Relaxed structures from a DFT study of the reaction O-H* + Si(nPr)Cl3 → O-Si(nPr)Cl2* + HCl (first ligand exchange) on hydroxylated monoclinic HfO2(-111), with 2.3 terminal OH and 2.3 bridging OH per nm²

They can include metastable forms and reference structures, such as a clean host or a free molecule. Learned potentials proposed many of the starting structures, and made any amorphous part.

A slab (C3Cl3H19Hf36O78Si), relaxed in r2SCAN+rVV10 with the first 45 atoms held:
140
Lattice="11.8704 0 0 -4.9449 11.0328 0 0 0 30" pbc="T T F"
H 5.751 0.775 6.004
H 0.148 4.439 6
H 6.411 8.122 6.001
O 6.536 0.742 6.556
O 0.933 4.409 6.553
O 7.196 8.091 6.554
H 7.313 2.317 6.789
H 1.708 5.995 6.787
H -3.897 9.674 6.787
O 7.827 3.063 7.194
O 2.221 6.74 7.193
O -3.384 10.418 7.194
O 10.59 0.437 7.717
O 4.985 4.115 7.717
O -0.62 7.793 7.717
O 4.18 0.523 7.891
O -1.425 4.201 7.891
O 4.84 7.878 7.891
O 1.743 1.992 8.309
Hf 9.5 2.307 8.263
O 8.008 5.67 8.308
Hf 3.895 5.984 8.263
O 2.403 9.348 8.307
Hf -1.71 9.662 8.263
Hf 6.26 0.164 8.485
O 8.253 0.694 8.528
Hf 3.756 2.563 8.468
Hf 0.655 3.841 8.484
O 2.648 4.372 8.528
Hf -1.849 6.241 8.467
Hf 6.92 7.519 8.484
O -2.957 8.05 8.527
Hf 4.416 9.918 8.467
Hf 0.508 0.409 8.787
Hf 6.774 4.087 8.787
Hf 1.168 7.764 8.787
O 5.817 2.115 9.188
O 0.213 5.793 9.187
O 6.478 9.47 9.187
O -0.555 2.245 9.378
O 5.71 5.923 9.378
O 0.105 9.6 9.378
O 8.502 3.201 9.729
O 2.897 6.879 9.728
O -2.708 10.556 9.728
O 3.688 2.732 10.431
O -1.908 6.455 10.445
O 4.354 10.11 10.427
O 6.594 0.137 10.782
O 1.008 3.806 10.792
O 7.288 7.503 10.805
O 0.21 0.292 10.934
O 6.485 3.992 10.94
O 0.864 7.66 10.941
Hf 5.489 1.969 11.289
Hf -0.125 5.661 11.314
Hf 6.156 9.329 11.296
Hf -0.268 2.264 11.536
Hf 6.003 5.966 11.538
O 9.621 1.685 11.646
O -1.38 4.084 11.608
O 4.019 5.366 11.647
O 4.884 7.773 11.61
Hf 0.385 9.626 11.595
O 4.231 0.405 11.688
Hf 8.516 3.499 11.746
Hf 2.9 7.177 11.739
O -1.583 9.024 11.659
Hf -2.689 10.818 11.756
Hf 8.357 0.127 11.955
Hf 2.76 3.808 11.958
Hf -2.814 7.464 12.038
O 1.79 1.737 12.387
O 8.059 5.491 12.393
O 2.41 9.161 12.357
O 7.228 1.944 12.479
O 1.635 5.638 12.484
O -3.966 9.307 12.512
O 4.574 3.046 12.809
O 5.197 10.389 12.815
O -1.043 6.654 12.887
O -0.278 2.523 13.555
O 5.983 6.204 13.565
O 0.288 9.78 13.661
O 8.792 3.461 13.88
O 3.21 7.193 13.893
O 2.421 3.682 14.02
O -2.379 10.742 14.08
O 3.078 11.02 14.054
O -3.058 7.423 14.194
Hf 1.461 1.671 14.503
Hf 7.718 5.335 14.504
Hf 2.105 9.018 14.485
O 6.208 8.745 14.583
O 5.594 1.417 14.71
O 0.007 5.02 14.744
Hf 7.597 1.925 14.782
Hf 4.494 3.269 14.758
Hf 2 5.584 14.791
Hf -3.762 9.294 14.84
Hf 5.099 10.574 14.777
Hf -1.068 6.774 14.937
O 0.181 0.11 14.951
Hf -1.268 3.418 15.023
O 6.52 3.774 14.996
Hf 4.985 7.149 15.013
O 0.945 7.403 15.016
Hf -0.564 10.942 15.162
O 9.651 1.55 15.401
O 4.075 5.262 15.38
O 3.267 1.777 15.451
O 9.496 5.214 15.482
O 3.93 9.007 15.559
O -1.301 8.775 16.014
O 1.219 10.126 16.022
O 0.422 2.68 16.074
O 6.679 6.405 16.07
H 0.952 3.43 16.476
H 7.164 7.143 16.515
H 1.721 10.855 16.475
O 7.315 1.382 16.723
O 1.782 4.866 16.678
O 7.747 8.799 16.717
H 2.558 4.82 17.241
H 8.086 1.377 17.296
Cl -0.818 6.453 17.548
Cl 3.706 0.01 17.63
Si -0.893 8.705 17.649
H -3.682 8.912 17.569
H 1.499 8.351 17.764
C 0.781 8.732 18.496
H 1.321 10.836 18.497
H 3.413 9.521 18.885
H 0.676 7.937 19.244
Cl -2.354 8.615 19.177
C 1.318 9.985 19.179
C 2.73 9.758 19.707
H 0.651 10.263 20
H 3.111 10.643 20.22
H 2.764 8.924 20.412

A slab (C3Cl3H19Hf36O78Si), relaxed in r2SCAN+rVV10 with the first 45 atoms held:
140
Lattice="11.8704 0 0 -4.9449 11.0328 0 0 0 30" pbc="T T F"
H 5.751 0.775 6.004
H 0.148 4.439 6
H 6.411 8.122 6.001
O 6.536 0.742 6.556
O 0.933 4.409 6.553
O 7.196 8.091 6.554
H 7.313 2.317 6.789
H 1.708 5.995 6.787
H -3.897 9.674 6.787
O 7.827 3.063 7.194
O 2.221 6.74 7.193
O -3.384 10.418 7.194
O 10.59 0.437 7.717
O 4.985 4.115 7.717
O -0.62 7.793 7.717
O 4.18 0.523 7.891
O -1.425 4.201 7.891
O 4.84 7.878 7.891
O 1.743 1.992 8.309
Hf 9.5 2.307 8.263
O 8.008 5.67 8.308
Hf 3.895 5.984 8.263
O 2.403 9.348 8.307
Hf -1.71 9.662 8.263
Hf 6.26 0.164 8.485
O 8.253 0.694 8.528
Hf 3.756 2.563 8.468
Hf 0.655 3.841 8.484
O 2.648 4.372 8.528
Hf -1.849 6.241 8.467
Hf 6.92 7.519 8.484
O -2.957 8.05 8.527
Hf 4.416 9.918 8.467
Hf 0.508 0.409 8.787
Hf 6.774 4.087 8.787
Hf 1.168 7.764 8.787
O 5.817 2.115 9.188
O 0.213 5.793 9.187
O 6.478 9.47 9.187
O -0.555 2.245 9.378
O 5.71 5.923 9.378
O 0.105 9.6 9.378
O 8.502 3.201 9.729
O 2.897 6.879 9.728
O -2.708 10.556 9.728
O 3.688 2.732 10.431
O -1.908 6.454 10.445
O 4.353 10.11 10.427
O 6.593 0.138 10.783
O 1.008 3.805 10.792
O 7.288 7.502 10.806
O 0.21 0.292 10.933
O 6.486 3.992 10.94
O 0.864 7.66 10.942
Hf 5.49 1.969 11.289
Hf -0.124 5.66 11.313
Hf 6.155 9.329 11.295
Hf -0.268 2.264 11.537
Hf 6.003 5.966 11.539
O 9.62 1.687 11.646
O -1.379 4.085 11.608
O 4.018 5.365 11.647
O 4.884 7.772 11.612
Hf 0.385 9.627 11.598
O 4.231 0.406 11.688
Hf 8.515 3.501 11.747
Hf 2.9 7.177 11.74
O -1.582 9.023 11.662
Hf -2.688 10.819 11.755
Hf 8.356 0.13 11.954
Hf 2.761 3.807 11.956
Hf -2.815 7.463 12.036
O 1.79 1.736 12.387
O 8.059 5.491 12.394
O 2.41 9.162 12.357
O 7.227 1.947 12.481
O 1.635 5.636 12.483
O -3.965 9.308 12.508
O 4.576 3.044 12.81
O 5.196 10.393 12.81
O -1.045 6.65 12.887
O -0.279 2.525 13.555
O 5.984 6.198 13.567
O 0.29 9.787 13.663
O 8.792 3.465 13.884
O 3.211 7.191 13.892
O 2.422 3.681 14.016
O -2.376 10.739 14.084
O 3.076 11.023 14.052
O -3.057 7.423 14.192
Hf 1.461 1.67 14.503
Hf 7.72 5.336 14.508
Hf 2.104 9.019 14.483
O 6.205 8.744 14.566
O 5.594 1.415 14.719
O 0.006 5.017 14.746
Hf 7.596 1.924 14.787
Hf 4.496 3.269 14.759
Hf 2.002 5.58 14.785
Hf -3.769 9.295 14.827
Hf 5.097 10.576 14.772
O 0.178 0.111 14.944
Hf -1.067 6.772 14.931
Hf -1.268 3.417 15.025
O 6.522 3.774 15.003
Hf 4.984 7.15 15.012
O 0.941 7.398 14.99
Hf -0.566 10.941 15.176
O 9.649 1.55 15.402
O 3.266 1.778 15.448
O 4.074 5.262 15.381
O 9.498 5.219 15.496
O 3.934 9.012 15.547
O -1.284 8.755 16.027
O 1.219 10.117 16.029
O 0.42 2.676 16.074
O 6.679 6.408 16.07
H 0.956 3.426 16.472
H 7.164 7.15 16.509
H 1.72 10.846 16.485
O 7.315 1.366 16.726
O 1.784 4.844 16.668
O 7.74 8.802 16.702
H 2.566 4.803 17.224
H 2.057 7.861 17.225
H 8.085 1.374 17.299
Cl 3.687 0.018 17.633
Cl -0.761 6.451 17.573
H -3.686 8.915 17.552
Si -0.883 8.671 17.658
C 1.924 7.978 18.303
H 3.471 9.485 18.477
H 1.046 9.945 18.478
C 0.741 8.905 18.586
H 1.714 6.978 18.685
H 4.054 7.838 18.731
C 3.214 8.515 18.911
Cl -2.394 8.578 19.141
H 0.435 8.789 19.634
H 3.12 8.645 19.991

A slab (C3Cl3H19Hf36O78Si), relaxed in r2SCAN+rVV10 with the first 45 atoms held:
140
Lattice="11.8704 0 0 -4.9449 11.0328 0 0 0 30" pbc="T T F"
H 5.751 0.775 6.004
H 0.148 4.439 6
H 6.411 8.122 6.001
O 6.536 0.742 6.556
O 0.933 4.409 6.553
O 7.196 8.091 6.554
H 7.313 2.317 6.789
H 1.708 5.995 6.787
H -3.897 9.674 6.787
O 7.827 3.063 7.194
O 2.221 6.74 7.193
O -3.384 10.418 7.194
O 10.59 0.437 7.717
O 4.985 4.115 7.717
O -0.62 7.793 7.717
O 4.18 0.523 7.891
O -1.425 4.201 7.891
O 4.84 7.878 7.891
O 1.743 1.992 8.309
Hf 9.5 2.307 8.263
O 8.008 5.67 8.308
Hf 3.895 5.984 8.263
O 2.403 9.348 8.307
Hf -1.71 9.662 8.263
Hf 6.26 0.164 8.485
O 8.253 0.694 8.528
Hf 3.756 2.563 8.468
Hf 0.655 3.841 8.484
O 2.648 4.372 8.528
Hf -1.849 6.241 8.467
Hf 6.92 7.519 8.484
O -2.957 8.05 8.527
Hf 4.416 9.918 8.467
Hf 0.508 0.409 8.787
Hf 6.774 4.087 8.787
Hf 1.168 7.764 8.787
O 5.817 2.115 9.188
O 0.213 5.793 9.187
O 6.478 9.47 9.187
O -0.555 2.245 9.378
O 5.71 5.923 9.378
O 0.105 9.6 9.378
O 8.502 3.201 9.729
O 2.897 6.879 9.728
O -2.708 10.556 9.728
O 3.689 2.737 10.432
O -1.907 6.454 10.444
O 4.352 10.111 10.427
O 6.593 0.139 10.783
O 1.01 3.804 10.794
O 7.289 7.502 10.803
O 0.21 0.292 10.933
O 6.485 3.991 10.941
O 0.864 7.661 10.941
Hf 5.489 1.971 11.291
Hf -0.122 5.659 11.313
Hf 6.153 9.329 11.295
Hf -0.268 2.263 11.536
Hf 6.004 5.966 11.538
O 9.62 1.686 11.644
O -1.378 4.084 11.609
O 4.883 7.773 11.606
Hf 0.386 9.627 11.595
O 4.232 0.405 11.688
Hf 8.516 3.499 11.747
O 4.02 5.366 11.655
Hf 2.9 7.179 11.741
O -1.581 9.022 11.66
Hf -2.687 10.817 11.752
Hf 8.355 0.13 11.955
Hf 2.76 3.808 11.965
Hf -2.815 7.462 12.034
O 1.792 1.734 12.385
O 8.064 5.488 12.391
O 2.408 9.165 12.359
O 7.228 1.947 12.482
O 1.637 5.636 12.48
O -3.966 9.307 12.506
O 4.569 3.039 12.815
O 5.196 10.396 12.81
O -1.043 6.654 12.885
O -0.28 2.515 13.556
O 6.004 6.223 13.559
O 0.291 9.783 13.664
O 8.799 3.464 13.884
O 3.207 7.208 13.894
O 2.405 3.671 14.032
O -2.378 10.734 14.077
O 3.076 11.022 14.056
O -3.053 7.425 14.19
Hf 1.468 1.663 14.494
Hf 7.72 5.336 14.505
Hf 2.107 9.018 14.49
O 6.202 8.746 14.561
O 5.601 1.407 14.716
O 0 5.017 14.738
Hf 7.6 1.924 14.791
Hf 4.496 3.264 14.766
Hf 2.014 5.581 14.792
Hf -3.775 9.292 14.82
Hf 5.098 10.579 14.773
O 0.18 0.112 14.949
Hf -1.065 6.771 14.927
Hf -1.268 3.421 15.019
O 6.527 3.77 14.995
Hf 4.985 7.147 15.008
O 0.939 7.395 14.994
Hf -0.561 10.94 15.161
O 4.096 5.248 15.3
O 9.655 1.554 15.408
O 3.268 1.762 15.448
O 9.496 5.222 15.497
O 3.938 9.016 15.55
O -1.28 8.754 16.037
O 1.201 10.106 16.047
O 0.441 2.686 16.077
O 6.676 6.405 16.068
H 1.003 3.403 16.463
H 7.159 7.147 16.509
H 1.699 10.836 16.504
O 7.314 1.361 16.726
O 1.885 4.996 16.71
O 7.74 8.798 16.696
H 8.081 1.37 17.304
H 1.169 5.332 17.263
H 1.819 7.486 17.365
H -3.689 8.904 17.548
Cl 3.712 0.015 17.642
Cl -0.763 6.431 17.593
Si -0.877 8.745 17.663
H 2.675 8.945 17.786
C 2.015 8.176 18.188
C 0.71 8.827 18.669
H 3.665 6.982 18.945
H 0.877 9.869 18.948
Cl -2.397 8.582 19.129
C 2.727 7.415 19.299
H 0.378 8.317 19.581
H 2.106 6.596 19.668
H 2.954 8.07 20.144

A slab (C3Cl3H19Hf36O78Si), relaxed in r2SCAN+rVV10 with the first 45 atoms held:
140
Lattice="11.8704 0 0 -4.9449 11.0328 0 0 0 30" pbc="T T F"
H 5.751 0.775 6.004
H 0.148 4.439 6
H 6.411 8.122 6.001
O 6.536 0.742 6.556
O 0.933 4.409 6.553
O 7.196 8.091 6.554
H 7.313 2.317 6.789
H 1.708 5.995 6.787
H -3.897 9.674 6.787
O 7.827 3.063 7.194
O 2.221 6.74 7.193
O -3.384 10.418 7.194
O 10.59 0.437 7.717
O 4.985 4.115 7.717
O -0.62 7.793 7.717
O 4.18 0.523 7.891
O -1.425 4.201 7.891
O 4.84 7.878 7.891
O 1.743 1.992 8.309
Hf 9.5 2.307 8.263
O 8.008 5.67 8.308
Hf 3.895 5.984 8.263
O 2.403 9.348 8.307
Hf -1.71 9.662 8.263
Hf 6.26 0.164 8.485
O 8.253 0.694 8.528
Hf 3.756 2.563 8.468
Hf 0.655 3.841 8.484
O 2.648 4.372 8.528
Hf -1.849 6.241 8.467
Hf 6.92 7.519 8.484
O -2.957 8.05 8.527
Hf 4.416 9.918 8.467
Hf 0.508 0.409 8.787
Hf 6.774 4.087 8.787
Hf 1.168 7.764 8.787
O 5.817 2.116 9.188
O 0.213 5.793 9.187
O 6.478 9.47 9.187
O -0.556 2.245 9.378
O 5.71 5.923 9.378
O 0.104 9.6 9.378
O 8.502 3.201 9.728
O 2.897 6.879 9.728
O -2.708 10.556 9.728
O 3.698 2.766 10.435
O -1.905 6.446 10.434
O 4.361 10.124 10.437
O 6.616 0.148 10.79
O 1.009 3.824 10.786
O 7.271 7.507 10.789
O 0.205 0.299 10.94
O 6.47 3.978 10.941
O 0.865 7.654 10.937
Hf 5.491 1.977 11.295
Hf -0.113 5.655 11.295
Hf 6.148 9.334 11.303
Hf -0.267 2.277 11.546
Hf 0.392 9.632 11.54
O 4.223 0.414 11.615
O -1.38 4.091 11.613
Hf 5.996 5.958 11.557
O 4.883 7.767 11.614
O 9.628 1.681 11.68
Hf 8.512 3.498 11.748
O 4.021 5.355 11.678
O -1.587 9.038 11.674
Hf 2.909 7.167 11.753
Hf -2.702 10.849 11.752
Hf 8.369 0.116 11.991
Hf 2.755 3.794 11.987
Hf -2.851 7.477 11.984
O 8.034 5.478 12.346
O 1.772 1.792 12.358
O 2.43 9.143 12.354
O 7.238 1.952 12.505
O 1.631 5.627 12.503
O -3.979 9.306 12.512
O 4.549 3.002 12.847
O -1.053 6.686 12.845
O 5.21 10.35 12.867
O -0.271 2.543 13.575
O 5.98 6.225 13.591
O 0.375 9.891 13.569
O 8.809 3.53 13.909
O 3.208 7.188 13.929
O -2.411 10.876 13.923
O 2.426 3.658 14.087
O -3.174 7.342 14.081
O 3.081 11.016 14.083
Hf 1.468 1.679 14.514
Hf 7.741 5.36 14.496
Hf 2.125 9.029 14.491
O 5.596 1.39 14.749
O -0.001 5.074 14.741
Hf 7.592 1.934 14.783
Hf 4.496 3.208 14.81
Hf 1.992 5.602 14.808
Hf -1.107 6.89 14.807
O 6.248 8.747 14.801
Hf -3.625 9.278 14.817
Hf 5.143 10.567 14.846
O 0.242 0.096 15.007
Hf -1.258 3.475 15.03
O 6.511 3.768 14.991
O 0.905 7.452 15.009
Hf -0.605 10.822 15.028
Hf 5.003 7.139 15.091
O 9.661 1.586 15.387
O 4.065 5.227 15.417
O -1.54 8.927 15.412
O 3.261 1.66 15.575
O -2.332 5.341 15.563
O 3.888 9.017 15.556
O 0.414 2.715 16.104
O 6.746 6.36 16.072
O 1.083 10.081 16.092
H 1.603 10.859 16.442
H 0.929 3.46 16.508
H 7.247 7.101 16.501
O 7.331 1.315 16.718
O 1.704 5.037 16.743
O -3.87 8.673 16.747
H 8.167 1.242 17.19
H 2.501 4.996 17.278
H -3.06 8.632 17.263
Cl 5.363 10.603 17.895
H 2.134 9.321 17.955
Cl 4.751 7.268 18.07
H 0.174 10.781 18.635
Si 4.34 9.118 18.902
C 2.525 9.37 18.977
H 7.437 0.491 19.177
H 2.132 8.486 19.496
C 2.062 10.653 19.677
C 0.544 10.774 19.662
H 5.162 0.662 20.147
H 0.077 9.933 20.18
H 2.429 10.665 20.707
Cl 5.168 9.072 20.764

A slab (C3Cl2H18Hf36O78Si), relaxed in r2SCAN+rVV10 with the first 45 atoms held:
138
Lattice="11.8704 0 0 -4.9449 11.0328 0 0 0 30" pbc="T T F"
H 5.751 0.775 6.004
H 0.148 4.439 6
H 6.411 8.122 6.001
O 6.536 0.742 6.556
O 0.933 4.409 6.553
O 7.196 8.091 6.554
H 7.313 2.317 6.789
H 1.708 5.995 6.787
H -3.897 9.674 6.787
O 7.827 3.063 7.194
O 2.221 6.74 7.193
O -3.384 10.418 7.194
O 10.59 0.437 7.717
O 4.985 4.115 7.717
O -0.62 7.793 7.717
O 4.18 0.523 7.891
O -1.425 4.201 7.891
O 4.84 7.878 7.891
O 1.743 1.992 8.309
Hf 9.5 2.307 8.263
O 8.008 5.67 8.308
Hf 3.895 5.984 8.263
O 2.403 9.348 8.307
Hf -1.71 9.662 8.263
Hf 6.26 0.164 8.485
O 8.253 0.694 8.528
Hf 3.756 2.563 8.468
Hf 0.655 3.841 8.484
O 2.648 4.372 8.528
Hf -1.849 6.241 8.467
Hf 6.92 7.519 8.484
O -2.957 8.05 8.527
Hf 4.416 9.918 8.467
Hf 0.508 0.409 8.787
Hf 6.774 4.087 8.787
Hf 1.168 7.764 8.787
O 5.817 2.115 9.188
O 0.213 5.793 9.187
O 6.478 9.47 9.187
O -0.555 2.245 9.378
O 5.71 5.923 9.378
O 0.105 9.6 9.378
O 8.502 3.201 9.729
O 2.897 6.879 9.728
O -2.708 10.556 9.728
O 3.695 2.753 10.43
O -1.909 6.445 10.437
O 4.359 10.119 10.434
O 6.604 0.14 10.789
O 1.008 3.817 10.786
O 7.283 7.506 10.798
O 0.209 0.293 10.941
O 6.476 3.984 10.938
O 0.864 7.663 10.941
Hf 5.493 1.974 11.29
Hf -0.119 5.657 11.302
Hf 6.153 9.331 11.293
Hf -0.267 2.271 11.539
Hf 5.999 5.962 11.541
O 4.226 0.411 11.643
O -1.38 4.083 11.61
O 4.883 7.773 11.606
Hf 0.384 9.632 11.59
O 9.626 1.675 11.664
Hf 8.513 3.489 11.749
O 4.022 5.368 11.667
Hf 2.9 7.182 11.747
O -1.59 9.03 11.677
Hf -2.69 10.84 11.756
Hf 8.357 0.121 11.977
Hf 2.758 3.808 11.964
Hf -2.827 7.458 12.008
O 1.781 1.775 12.364
O 8.042 5.472 12.37
O 2.412 9.162 12.364
O 7.229 1.944 12.489
O 1.634 5.639 12.485
O -3.975 9.304 12.524
O 4.563 3.028 12.823
O 5.206 10.354 12.847
O -1.052 6.654 12.859
O -0.28 2.524 13.565
O 5.995 6.242 13.572
O 0.311 9.844 13.645
O 8.799 3.477 13.895
O 3.215 7.199 13.906
O 2.422 3.692 14.038
O -2.376 10.836 13.984
O -3.115 7.362 14.128
O 3.086 11.026 14.076
Hf 1.471 1.688 14.499
Hf 7.734 5.343 14.496
Hf 2.106 9.035 14.503
O -0.002 5.039 14.744
O 5.599 1.418 14.75
Hf 7.596 1.926 14.809
Hf 4.498 3.265 14.775
Hf 1.995 5.603 14.79
O 6.253 8.759 14.759
Hf -3.674 9.3 14.774
Hf 5.129 10.572 14.808
Hf -1.081 6.797 14.88
O 0.229 0.101 14.99
Hf -1.267 3.429 15.034
O 6.517 3.784 14.987
Hf 4.995 7.151 15.035
O 0.913 7.427 14.951
Hf -0.582 10.926 15.156
O 9.667 1.555 15.417
O 4.071 5.266 15.399
O 3.266 1.771 15.485
O 9.507 5.242 15.517
O 3.924 9.014 15.562
O -1.557 8.916 15.693
O 0.428 2.701 16.083
O 6.691 6.387 16.094
O 1.166 10.078 16.069
H 0.945 3.454 16.485
H 7.217 7.09 16.53
H 1.66 10.784 16.549
O 7.319 1.394 16.745
O 1.729 4.966 16.699
O -3.725 8.704 16.731
H 8.091 1.392 17.316
H 2.501 4.932 17.27
Si -2.206 8.773 17.348
Cl -0.894 6.949 17.525
Cl -1.371 10.879 17.647
H 7.504 7.522 19.063
C -2.572 8.704 19.2
H -2.925 6.575 19.374
H -3.104 9.633 19.433
C 8.441 7.512 19.627
H -1.635 8.728 19.765
C 8.133 7.532 21.121
H 7.514 6.681 21.412
H 7.602 8.445 21.398
H -2.817 7.495 21.709

A slab (C3Cl2H18Hf36O78Si), relaxed in r2SCAN+rVV10 with the first 45 atoms held:
138
Lattice="11.8704 0 0 -4.9449 11.0328 0 0 0 30" pbc="T T F"
H 5.751 0.775 6.004
H 0.148 4.439 6
H 6.411 8.122 6.001
O 6.536 0.742 6.556
O 0.933 4.409 6.553
O 7.196 8.091 6.554
H 7.313 2.317 6.789
H 1.708 5.995 6.787
H -3.897 9.674 6.787
O 7.827 3.063 7.194
O 2.221 6.74 7.193
O -3.384 10.418 7.194
O 10.59 0.437 7.717
O 4.985 4.115 7.717
O -0.62 7.793 7.717
O 4.18 0.523 7.891
O -1.425 4.201 7.891
O 4.84 7.878 7.891
O 1.743 1.992 8.309
Hf 9.5 2.307 8.263
O 8.008 5.67 8.308
Hf 3.895 5.984 8.263
O 2.403 9.348 8.307
Hf -1.71 9.662 8.263
Hf 6.26 0.164 8.485
O 8.253 0.694 8.528
Hf 3.756 2.563 8.468
Hf 0.655 3.841 8.484
O 2.648 4.372 8.528
Hf -1.849 6.241 8.467
Hf 6.92 7.519 8.484
O -2.957 8.05 8.527
Hf 4.416 9.918 8.467
Hf 0.508 0.409 8.787
Hf 6.774 4.087 8.787
Hf 1.168 7.764 8.787
O 5.817 2.115 9.188
O 0.213 5.793 9.187
O 6.478 9.47 9.187
O -0.555 2.245 9.378
O 5.71 5.923 9.378
O 0.105 9.6 9.378
O 8.502 3.201 9.729
O 2.897 6.879 9.728
O -2.708 10.556 9.728
O 3.695 2.752 10.43
O -1.909 6.445 10.437
O 4.359 10.118 10.434
O 6.604 0.139 10.789
O 1.008 3.817 10.786
O 7.283 7.506 10.798
O 0.209 0.293 10.941
O 6.476 3.984 10.938
O 0.864 7.663 10.941
Hf 5.493 1.974 11.29
Hf -0.119 5.657 11.303
Hf 6.153 9.331 11.293
Hf -0.267 2.271 11.539
Hf 5.999 5.962 11.541
O 4.226 0.411 11.644
O -1.38 4.083 11.611
O 4.883 7.774 11.607
Hf 0.384 9.632 11.59
O 9.626 1.675 11.665
Hf 8.513 3.489 11.749
O 4.022 5.369 11.666
Hf 2.9 7.182 11.747
O -1.59 9.03 11.677
Hf -2.69 10.84 11.756
Hf 8.357 0.121 11.977
Hf 2.758 3.808 11.964
Hf -2.826 7.458 12.008
O 1.781 1.774 12.364
O 8.043 5.472 12.37
O 2.412 9.162 12.364
O 7.229 1.944 12.489
O 1.634 5.639 12.485
O -3.975 9.304 12.525
O 4.563 3.028 12.822
O 5.206 10.353 12.847
O -1.052 6.654 12.86
O -0.28 2.524 13.565
O 5.995 6.242 13.572
O 0.311 9.843 13.645
O 8.798 3.476 13.895
O 3.215 7.199 13.906
O 2.422 3.692 14.038
O -2.377 10.835 13.984
O -3.115 7.363 14.129
O 3.086 11.026 14.076
Hf 1.47 1.688 14.499
Hf 7.734 5.343 14.496
Hf 2.106 9.034 14.503
O 5.599 1.418 14.749
O -0.002 5.039 14.745
Hf 7.596 1.926 14.809
Hf 4.498 3.265 14.774
Hf 1.995 5.603 14.791
O 6.253 8.759 14.76
Hf -3.674 9.3 14.775
Hf 5.129 10.572 14.808
Hf -1.082 6.797 14.881
O 0.229 0.101 14.992
Hf -1.267 3.429 15.034
O 6.517 3.784 14.987
Hf 4.995 7.151 15.034
O 0.913 7.427 14.953
Hf -0.582 10.926 15.155
O 9.667 1.555 15.417
O 4.07 5.265 15.399
O 3.266 1.772 15.483
O 9.507 5.242 15.517
O 3.924 9.014 15.562
O -1.557 8.916 15.694
O 0.429 2.7 16.083
O 6.691 6.386 16.093
O 1.165 10.077 16.069
H 0.945 3.453 16.485
H 7.216 7.092 16.527
H 1.659 10.784 16.549
O 7.318 1.395 16.745
O 1.729 4.964 16.7
O -3.724 8.7 16.733
H 8.089 1.394 17.319
H 2.499 4.932 17.273
Si -2.206 8.773 17.349
Cl -0.9 6.946 17.528
Cl -1.374 10.884 17.641
H 7.367 9.588 19.124
C -2.563 8.66 19.2
H -2.93 7.636 19.347
H -3.228 10.671 19.638
C -3.599 9.647 19.736
H -1.627 8.733 19.764
C -3.946 9.374 21.196
H 7.512 8.37 21.319
H 7.188 10.087 21.572
H -3.058 9.444 21.829
